Relaxed structures from a DFT study of SiMe2(NMe2)2 adsorbed on Ru(0001), with a quarter layer of O in hcp hollows (2×2)

They can include metastable forms and reference structures, such as a clean host or a free molecule. Learned potentials proposed many of the starting structures, and made any amorphous part.

A slab (C6H18N2O4Ru64Si), relaxed in r2SCAN+rVV10 with the first 32 atoms held:
95
Lattice="10.788 0 0 -5.394 9.3427 0 0 0 28" pbc="T T F"
Ru 0 1.557 5
Ru 2.697 1.557 5
Ru 5.394 1.557 5
Ru 8.091 1.557 5
Ru -1.349 3.893 5
Ru 1.349 3.893 5
Ru 4.045 3.893 5
Ru 6.743 3.893 5
Ru -2.697 6.229 5
Ru 0 6.229 5
Ru 2.697 6.229 5
Ru 5.394 6.229 5
Ru -4.045 8.564 5
Ru -1.349 8.564 5
Ru 1.349 8.564 5
Ru 4.045 8.564 5
Ru 1.349 0.779 7.126
Ru 4.045 0.779 7.126
Ru 6.743 0.779 7.126
Ru 9.44 0.779 7.126
Ru 0 3.114 7.126
Ru 2.697 3.114 7.126
Ru 5.394 3.114 7.126
Ru 8.091 3.114 7.126
Ru -1.349 5.45 7.126
Ru 1.349 5.45 7.126
Ru 4.045 5.45 7.126
Ru 6.743 5.45 7.126
Ru -2.697 7.786 7.126
Ru 0 7.786 7.126
Ru 2.697 7.786 7.126
Ru 5.394 7.786 7.126
Ru 0.007 1.552 9.217
Ru 5.402 1.552 9.214
Ru -2.69 6.224 9.211
Ru 2.704 6.226 9.214
Ru 2.701 1.526 9.273
Ru 8.097 1.528 9.281
Ru -1.32 3.9 9.275
Ru 1.322 3.906 9.27
Ru 4.071 3.904 9.268
Ru 6.718 3.909 9.265
Ru 0.007 6.199 9.272
Ru 5.399 6.197 9.267
Ru -4.017 8.577 9.268
Ru -1.372 8.58 9.267
Ru 1.378 8.575 9.276
Ru 4.019 8.582 9.275
Ru 2.695 3.113 11.265
Ru 8.083 3.125 11.293
Ru 5.387 3.196 11.342
Ru 6.662 5.401 11.344
Ru 0 7.786 11.266
Ru 5.394 7.778 11.288
Ru -2.686 7.877 11.347
Ru 1.434 0.734 11.364
Ru 3.97 0.734 11.363
Ru 6.826 0.724 11.366
Ru 9.364 0.738 11.367
Ru 0.005 3.197 11.366
Ru -1.255 5.404 11.355
Ru 1.274 5.405 11.366
Ru 4.124 5.396 11.351
Ru 2.691 7.869 11.364
O 0.007 1.548 12.508
O 5.4 1.555 12.501
O -2.686 6.224 12.477
O 2.709 6.217 12.505
H 5.253 7.599 13.219
H 7.957 3.583 13.388
H 4.249 3.746 13.839
H -3.985 7.149 14.034
H 6.577 2.768 14.188
C 5.803 7.513 14.247
C 7.438 3.403 14.388
H 5.825 8.556 14.584
H -1.888 5.639 14.695
H 3.154 7.39 14.671
C 4.234 3.809 14.933
H 8.179 2.843 14.974
N 7.075 4.636 15.01
N 5.086 6.67 15.115
H 3.23 4.135 15.219
H 4.387 2.803 15.331
C -2.569 5.382 15.514
C 3.807 7.223 15.536
Si 5.484 5.027 15.573
H -2.893 6.312 15.982
H 3.948 8.179 16.055
H 3.294 6.54 16.213
H -2.011 4.799 16.259
C 5.457 4.99 17.445
H 5.657 3.977 17.802
H 4.492 5.296 17.855
H 6.217 5.651 17.867

A slab (C6H18N2O4Ru64Si), relaxed in r2SCAN+rVV10 with the first 32 atoms held:
95
Lattice="10.788 0 0 -5.394 9.3427 0 0 0 28" pbc="T T F"
Ru 0 1.557 5
Ru 2.697 1.557 5
Ru 5.394 1.557 5
Ru 8.091 1.557 5
Ru -1.349 3.893 5
Ru 1.349 3.893 5
Ru 4.045 3.893 5
Ru 6.743 3.893 5
Ru -2.697 6.229 5
Ru 0 6.229 5
Ru 2.697 6.229 5
Ru 5.394 6.229 5
Ru -4.045 8.564 5
Ru -1.349 8.564 5
Ru 1.349 8.564 5
Ru 4.045 8.564 5
Ru 1.349 0.779 7.126
Ru 4.045 0.779 7.126
Ru 6.743 0.779 7.126
Ru 9.44 0.779 7.126
Ru 0 3.114 7.126
Ru 2.697 3.114 7.126
Ru 5.394 3.114 7.126
Ru 8.091 3.114 7.126
Ru -1.349 5.45 7.126
Ru 1.349 5.45 7.126
Ru 4.045 5.45 7.126
Ru 6.743 5.45 7.126
Ru -2.697 7.786 7.126
Ru 0 7.786 7.126
Ru 2.697 7.786 7.126
Ru 5.394 7.786 7.126
Ru 0.021 1.549 9.227
Ru 5.395 1.55 9.217
Ru -2.689 6.228 9.211
Ru 2.707 6.222 9.21
Ru -1.371 8.584 9.246
Ru 2.689 1.539 9.305
Ru 8.09 1.531 9.255
Ru -1.327 3.909 9.257
Ru 1.34 3.9 9.277
Ru 4.054 3.891 9.3
Ru 6.711 3.908 9.262
Ru 0.006 6.197 9.258
Ru 5.399 6.197 9.274
Ru -4.02 8.586 9.276
Ru 1.38 8.578 9.256
Ru 4.029 8.579 9.255
Ru 0.012 7.784 11.245
Ru 4.011 0.722 11.334
Ru 9.352 0.744 11.328
Ru 8.09 3.114 11.254
Ru -0.02 3.219 11.326
Ru 1.273 5.426 11.345
Ru -2.668 7.825 11.31
Ru 5.395 7.778 11.269
Ru 2.704 7.884 11.341
Ru 6.837 0.724 11.356
Ru 2.67 3.115 11.389
Ru 5.403 3.191 11.361
Ru -1.261 5.398 11.358
Ru 4.143 5.403 11.356
Ru 6.667 5.398 11.361
Ru 1.472 0.685 11.511
O 5.422 1.537 12.508
O -0.062 1.604 12.46
O -2.694 6.199 12.513
O 2.73 6.259 12.477
H 6.209 7.703 13.709
H -2.287 8.03 13.795
N 1.702 0.264 13.926
H 5.046 9.044 13.911
N 2.4 3.152 14.016
H 4.321 4.02 13.986
H 0.783 4.55 14.028
H 3.824 0.268 14.127
H 2.388 5.253 14.242
C -4.78 8.651 14.231
H 4.335 2.288 14.279
H -0.777 2.871 14.332
C -2.423 8.965 14.34
C 3.801 3.207 14.501
C 1.757 4.407 14.498
Si 1.471 1.826 14.798
C -0.305 2.293 15.124
H 9.878 1.396 15.272
H -4.825 8.42 15.305
H -2.44 8.723 15.409
H 3.839 3.405 15.579
H 1.632 4.392 15.591
H -0.347 2.869 16.052
C 2.179 1.579 16.521
H 3.234 1.314 16.566
H 1.613 0.792 17.03
H 2.039 2.492 17.105

A slab (C6H18N2O4Ru64Si), relaxed in r2SCAN+rVV10 with the first 32 atoms held:
95
Lattice="10.788 0 0 -5.394 9.3427 0 0 0 28" pbc="T T F"
Ru 0 1.557 5
Ru 2.697 1.557 5
Ru 5.394 1.557 5
Ru 8.091 1.557 5
Ru -1.349 3.893 5
Ru 1.349 3.893 5
Ru 4.045 3.893 5
Ru 6.743 3.893 5
Ru -2.697 6.229 5
Ru 0 6.229 5
Ru 2.697 6.229 5
Ru 5.394 6.229 5
Ru -4.045 8.564 5
Ru -1.349 8.564 5
Ru 1.349 8.564 5
Ru 4.045 8.564 5
Ru 1.349 0.779 7.126
Ru 4.045 0.779 7.126
Ru 6.743 0.779 7.126
Ru 9.44 0.779 7.126
Ru 0 3.114 7.126
Ru 2.697 3.114 7.126
Ru 5.394 3.114 7.126
Ru 8.091 3.114 7.126
Ru -1.349 5.45 7.126
Ru 1.349 5.45 7.126
Ru 4.045 5.45 7.126
Ru 6.743 5.45 7.126
Ru -2.697 7.786 7.126
Ru 0 7.786 7.126
Ru 2.697 7.786 7.126
Ru 5.394 7.786 7.126
Ru 0.008 1.553 9.21
Ru 5.4 1.555 9.215
Ru -2.69 6.225 9.216
Ru 2.705 6.224 9.214
Ru 2.703 1.529 9.273
Ru 8.093 1.527 9.269
Ru -1.32 3.906 9.268
Ru 1.326 3.908 9.269
Ru 4.075 3.905 9.278
Ru 6.718 3.91 9.277
Ru 0.005 6.198 9.273
Ru 5.401 6.196 9.276
Ru -4.014 8.575 9.27
Ru -1.374 8.579 9.27
Ru 1.374 8.575 9.27
Ru 4.016 8.578 9.262
Ru 9.358 0.73 11.336
Ru 2.697 3.115 11.269
Ru 8.096 3.107 11.287
Ru 0.008 3.203 11.346
Ru -0.002 7.784 11.265
Ru 5.391 7.797 11.282
Ru 2.685 7.868 11.349
Ru 1.44 0.737 11.356
Ru 3.97 0.736 11.368
Ru 6.819 0.722 11.359
Ru 5.39 3.201 11.366
Ru -1.262 5.408 11.362
Ru 1.274 5.406 11.368
Ru 4.127 5.399 11.367
Ru 6.67 5.406 11.366
Ru -2.688 7.87 11.363
O -0.007 1.545 12.479
O 5.403 1.553 12.507
O -2.688 6.221 12.509
O 2.708 6.231 12.507
H 5.505 8.098 13.208
H 8.162 2.653 13.261
H 3.938 8.467 14.033
H 0.96 2.915 14.226
H -1.41 3.558 14.229
C 4.968 8.186 14.237
H 7.268 0.468 14.334
C 8.535 2.878 14.323
H -3.167 8.693 14.439
H 5.016 7.159 14.617
H 7.685 3.393 14.787
N 8.875 1.671 14.994
N -5.143 9.116 15.045
C 7.727 0.823 15.269
C 0.844 2.704 15.291
C -3.78 8.719 15.353
Si -0.342 1.313 15.635
H 1.832 2.456 15.686
H 6.957 1.369 15.828
H 0.523 3.621 15.793
H -3.753 7.719 15.803
H 2.628 9.293 15.852
H 2.077 0.078 16.048
C -0.485 1.118 17.491
H 9.547 0.377 17.763
H 0.461 0.789 17.929
H -0.758 2.066 17.963

A slab (C6H18N2O4Ru64Si), relaxed in rev-vdW-DF2 with the first 32 atoms held:
95
Lattice="10.8452 0 0 -5.4226 9.3922 0 0 0 28.1484" pbc="T T F"
Ru 0 1.565 5.027
Ru 2.711 1.565 5.027
Ru 5.423 1.565 5.027
Ru 8.134 1.565 5.027
Ru -1.356 3.914 5.027
Ru 1.356 3.914 5.027
Ru 4.066 3.914 5.027
Ru 6.779 3.914 5.027
Ru -2.711 6.262 5.027
Ru 0 6.262 5.027
Ru 2.711 6.262 5.027
Ru 5.423 6.262 5.027
Ru -4.066 8.609 5.027
Ru -1.356 8.609 5.027
Ru 1.356 8.609 5.027
Ru 4.066 8.609 5.027
Ru 1.356 0.783 7.164
Ru 4.066 0.783 7.164
Ru 6.779 0.783 7.164
Ru 9.49 0.783 7.164
Ru 0 3.131 7.164
Ru 2.711 3.131 7.164
Ru 5.423 3.131 7.164
Ru 8.134 3.131 7.164
Ru -1.356 5.479 7.164
Ru 1.356 5.479 7.164
Ru 4.066 5.479 7.164
Ru 6.779 5.479 7.164
Ru -2.711 7.827 7.164
Ru 0 7.827 7.164
Ru 2.711 7.827 7.164
Ru 5.423 7.827 7.164
Ru 2.715 1.535 9.314
Ru 8.139 1.539 9.32
Ru 0.005 1.563 9.266
Ru 5.429 1.562 9.262
Ru -1.329 3.925 9.324
Ru 1.329 3.93 9.318
Ru 4.094 3.928 9.317
Ru 6.757 3.927 9.317
Ru 0.005 6.23 9.321
Ru 5.427 6.233 9.319
Ru -2.705 6.257 9.266
Ru 2.718 6.258 9.266
Ru -4.042 8.62 9.316
Ru -1.382 8.624 9.311
Ru 1.386 8.619 9.317
Ru 4.043 8.623 9.316
Ru 2.715 3.124 11.343
Ru 8.135 3.132 11.33
Ru -0.005 7.836 11.343
Ru 5.421 7.826 11.326
Ru 1.43 0.727 11.412
Ru 3.989 0.738 11.402
Ru 6.866 0.742 11.418
Ru 9.417 0.742 11.427
Ru -0.005 3.214 11.423
Ru 5.431 3.217 11.415
Ru -1.276 5.427 11.424
Ru 1.284 5.437 11.421
Ru 4.151 5.441 11.422
Ru 6.705 5.438 11.427
Ru -2.723 7.909 11.411
Ru 2.72 7.91 11.421
O 0.016 1.561 12.577
O 5.42 1.557 12.556
O -2.7 6.266 12.577
O 2.714 6.256 12.577
H 2.994 2.938 13.276
H -0.025 8.17 13.277
H 7.073 0.509 14.362
H 1.814 2.135 14.385
C 2.675 2.812 14.396
H 5.329 3.526 14.356
H -1.313 7.551 14.384
C -0.296 7.957 14.396
H -3.291 9.058 14.391
H 2.364 3.833 14.68
H 0.431 7.177 14.682
N 3.762 2.342 15.173
N -0.159 9.133 15.174
C 6.648 0.17 15.327
C 4.827 3.326 15.323
C -3.085 9.178 15.467
H 4.419 4.284 15.694
H 1.851 8.728 15.694
Si 3.927 0.704 15.797
H 1.485 0.32 15.915
H -3.05 8.174 15.917
H 6.727 0.999 16.042
H 5.588 2.978 16.034
C 4.264 0.9 17.634
H 5.197 1.441 17.849
H 3.444 1.457 18.112
H -1.083 9.305 18.113

A slab (C6H18N2O4Ru64Si), relaxed in vdW-DF2 with the first 32 atoms held:
95
Lattice="11.1785 0 0 -5.5893 9.6809 0 0 0 29.0136" pbc="T T F"
Ru 0 1.613 5.181
Ru 2.795 1.613 5.181
Ru 5.589 1.613 5.181
Ru 8.384 1.613 5.181
Ru -1.398 4.034 5.181
Ru 1.398 4.034 5.181
Ru 4.191 4.034 5.181
Ru 6.987 4.034 5.181
Ru -2.795 6.455 5.181
Ru 0 6.455 5.181
Ru 2.795 6.455 5.181
Ru 5.589 6.455 5.181
Ru -4.191 8.874 5.181
Ru -1.398 8.874 5.181
Ru 1.398 8.874 5.181
Ru 4.191 8.874 5.181
Ru 1.398 0.807 7.384
Ru 4.191 0.807 7.384
Ru 6.987 0.807 7.384
Ru 9.782 0.807 7.384
Ru 0 3.227 7.384
Ru 2.795 3.227 7.384
Ru 5.589 3.227 7.384
Ru 8.384 3.227 7.384
Ru -1.398 5.647 7.384
Ru 1.398 5.647 7.384
Ru 4.191 5.647 7.384
Ru 6.987 5.647 7.384
Ru -2.795 8.068 7.384
Ru 0 8.068 7.384
Ru 2.795 8.068 7.384
Ru 5.589 8.068 7.384
Ru 0.005 1.612 9.542
Ru 5.596 1.61 9.539
Ru -2.788 6.449 9.542
Ru 2.801 6.45 9.543
Ru 2.798 1.579 9.604
Ru 8.39 1.581 9.609
Ru -1.365 4.048 9.613
Ru 4.223 4.05 9.611
Ru 1.368 4.053 9.611
Ru 6.959 4.05 9.605
Ru 0.006 6.418 9.614
Ru 5.593 6.418 9.609
Ru -4.163 8.886 9.605
Ru -1.427 8.891 9.6
Ru 1.431 8.886 9.61
Ru 4.161 8.891 9.604
Ru 2.798 3.22 11.687
Ru 8.384 3.228 11.669
Ru -0.006 8.076 11.686
Ru 5.587 8.067 11.666
Ru 1.486 0.741 11.766
Ru 4.101 0.754 11.754
Ru 7.09 0.757 11.773
Ru 9.696 0.758 11.782
Ru -0.005 3.326 11.779
Ru 5.598 3.33 11.771
Ru -1.303 5.587 11.781
Ru 1.311 5.597 11.779
Ru 4.292 5.599 11.78
Ru 6.9 5.599 11.783
Ru -2.807 8.166 11.765
Ru 2.803 8.167 11.777
O 0.019 1.608 12.918
O 5.589 1.605 12.896
O 2.798 6.449 12.917
O -2.782 6.459 12.918
H 3.006 2.936 13.836
H -0.121 8.378 13.822
H 7.14 0.52 14.866
H 1.873 2.112 14.934
C 2.72 2.794 14.93
H 5.418 3.474 14.885
H -1.375 7.783 14.936
C -0.369 8.193 14.919
H -3.412 9.281 14.987
H 0.348 7.425 15.235
H 2.393 3.788 15.258
N 3.829 2.313 15.716
N -0.24 9.394 15.706
C 6.748 0.167 15.829
C 4.909 3.31 15.844
C -3.186 9.413 16.049
H 4.502 4.272 16.18
H 1.798 9.025 16.172
Si 4.006 0.67 16.352
H 1.562 0.261 16.505
H 6.831 0.983 16.546
H -3.137 8.421 16.504
H 5.654 2.985 16.57
C 4.353 0.864 18.201
H 5.28 1.406 18.408
H 3.541 1.413 18.686
H -1.153 9.564 18.677
